Relaxed structures: P63/mmc Nb2AlC(0001) on P63mc ZnO(10-10)

2 cells of Nb2AlC(0001) on 1 of ZnO(10-10), with [11-20] along [1-210]; the film is strained by +4.4% and −3.0% in the plane and −0.4% along its normal. The learned potential PET-MAD placed the film on the substrate, for up to three pairs of terminations. DFT then relaxed up to 6 Å on each side of the interface, with the rest of the substrate held and the rest of the film rigid, and the same atoms of each slab alone.

The interface (4 Al, 4 C, 8 Nb, 16 O and 16 Zn atoms), relaxed in r2SCAN+rVV10:
48
Lattice="3.232 0 0 0 5.2019 0 0 0 48" pbc="T T F"
O 1.613 3.217 6.886
Zn 1.609 5.027 7.21
Zn 3.229 2.608 7.688
O 3.225 0.644 7.814
O 3.231 3.235 9.644
Zn 3.231 5.194 9.717
O 1.615 0.644 10.593
Zn 1.615 2.624 10.562
Zn 1.616 0.002 12.447
O 1.616 3.228 12.447
O 0 0.627 13.38
Zn 0 2.603 13.38
Zn 0 0.002 15.246
O 0 3.228 15.246
O 1.616 0.627 16.18
Zn 1.616 2.603 16.18
Zn 1.616 0.002 18.046
O 1.616 3.228 18.046
O 0 0.627 18.979
Zn 0 2.603 18.979
Zn 0 0.002 20.845
O 0 3.228 20.845
O 1.616 0.627 21.778
Zn 1.616 2.603 21.778
O 1.617 3.228 23.632
Zn 1.617 5.198 23.639
Zn 0.001 2.592 24.55
O 0.001 0.621 24.582
Zn 0.001 0.001 26.436
O 0.002 3.24 26.393
O 1.617 0.666 27.367
Zn 1.617 2.778 27.467
Nb 1.617 0.613 29.4
Nb 0.001 3.272 29.7
C 0.001 1.467 30.735
C 1.617 4.126 30.83
Nb 1.617 2.321 32.019
Nb 0.001 4.962 32.018
Al 1.617 0.554 34.259
Al 0.001 3.155 34.259
Nb 1.619 2.309 36.482
Nb 0.003 4.91 36.482
C 0.001 1.457 37.723
C 1.617 4.058 37.723
Nb 1.617 0.607 38.954
Nb 0.001 3.208 38.954
Al 1.621 2.376 41.162
Al 0.005 4.977 41.162

The slab of P63mc ZnO(10-10) alone (16 O and 16 Zn atoms), relaxed in r2SCAN+rVV10:
32
Lattice="3.232 0 0 0 5.2019 0 0 0 33.6" pbc="T T F"
O 1.613 3.217 6.574
Zn 1.609 5.027 6.897
Zn 3.229 2.608 7.375
O 3.225 0.644 7.502
O 3.231 3.235 9.332
Zn 3.231 5.194 9.405
Zn 1.615 2.624 10.249
O 1.615 0.644 10.281
Zn 1.616 0.002 12.135
O 1.616 3.228 12.135
O 0 0.627 13.068
Zn 0 2.603 13.068
Zn 0 0.002 14.934
O 0 3.228 14.934
O 1.616 0.627 15.867
Zn 1.616 2.603 15.867
Zn 1.616 0.002 17.733
O 1.616 3.228 17.733
O 0 0.627 18.666
Zn 0 2.603 18.666
Zn 0 0.002 20.532
O 0 3.228 20.532
O 1.616 0.627 21.465
Zn 1.616 2.603 21.465
O 1.617 3.247 23.319
Zn 1.615 0.025 23.351
Zn 0 2.597 24.195
O 3.231 0.637 24.27
O 3.231 3.253 26.097
Zn 3.229 0.016 26.222
Zn 1.617 2.438 26.701
O 1.613 0.627 27.026

The strained slab of P63/mmc Nb2AlC(0001) alone (4 Al, 4 C and 8 Nb atoms), relaxed in r2SCAN+rVV10:
16
Lattice="3.232 0 0 0 5.2019 0 0 0 25.6" pbc="T T F"
Nb 1.614 0.689 6.982
Nb 3.23 3.29 6.982
C 3.23 1.517 8.162
C 1.614 4.118 8.162
Nb 1.614 2.354 9.424
Nb 3.23 4.955 9.424
Al 1.613 0.572 11.667
Al 3.229 3.173 11.667
Nb 1.615 2.327 13.89
Nb 3.231 4.928 13.89
C 3.229 1.476 15.131
C 1.613 4.076 15.131
Nb 1.613 0.625 16.362
Nb 3.229 3.226 16.362
Al 1.618 2.394 18.57
Al 0.002 4.995 18.57

The interface (4 Al, 4 C, 8 Nb, 16 O and 16 Zn atoms), relaxed in r2SCAN+rVV10:
48
Lattice="3.232 0 0 0 5.2019 0 0 0 48" pbc="T T F"
O 1.613 3.217 6.983
Zn 1.609 5.027 7.307
Zn 3.229 2.608 7.785
O 3.225 0.644 7.912
O 3.231 3.235 9.742
Zn 3.231 5.194 9.814
O 1.615 0.644 10.691
Zn 1.615 2.624 10.659
Zn 1.616 0.002 12.545
O 1.616 3.228 12.545
O 0 0.627 13.478
Zn 0 2.603 13.478
Zn 0 0.002 15.344
O 0 3.228 15.344
O 1.616 0.627 16.277
Zn 1.616 2.603 16.277
Zn 1.616 0.002 18.143
O 1.616 3.228 18.143
O 0 0.627 19.076
Zn 0 2.603 19.076
Zn 0 0.002 20.942
O 0 3.228 20.942
O 1.616 0.627 21.875
Zn 1.616 2.603 21.875
O 1.616 3.228 23.721
Zn 1.615 5.199 23.744
Zn 0 2.584 24.623
O 3.231 0.609 24.716
O 0 3.22 26.457
Zn 3.229 5.191 26.577
Zn 1.615 2.716 27.528
O 1.612 0.617 27.598
Al 1.611 0.435 29.409
Al 3.224 3.157 29.599
Nb 1.608 2.323 31.741
Nb 3.225 4.944 31.657
C 3.224 1.485 32.945
C 1.608 4.09 32.93
Nb 1.608 0.637 34.177
Nb 3.224 3.247 34.184
Al 1.608 2.433 36.407
Al 3.224 5.034 36.407
Nb 1.608 0.668 38.639
Nb 3.224 3.269 38.639
C 3.222 1.512 39.875
C 1.606 4.113 39.875
Nb 1.605 2.36 41.04
Nb 3.221 4.961 41.04

The strained slab of P63/mmc Nb2AlC(0001) alone (4 Al, 4 C and 8 Nb atoms), relaxed in r2SCAN+rVV10:
16
Lattice="3.232 0 0 0 5.2019 0 0 0 25.6" pbc="T T F"
Al 1.607 0.486 7.019
Al 3.225 3.088 7.019
Nb 1.607 2.255 9.232
Nb 3.222 4.856 9.232
C 3.223 1.414 10.471
C 1.606 4.015 10.471
Nb 1.607 0.566 11.71
Nb 3.223 3.166 11.71
Al 1.606 2.344 13.935
Al 3.222 4.945 13.935
Nb 1.606 0.58 16.168
Nb 3.222 3.18 16.168
C 3.221 1.424 17.404
C 1.605 4.025 17.404
Nb 1.603 2.271 18.568
Nb 3.22 4.872 18.568
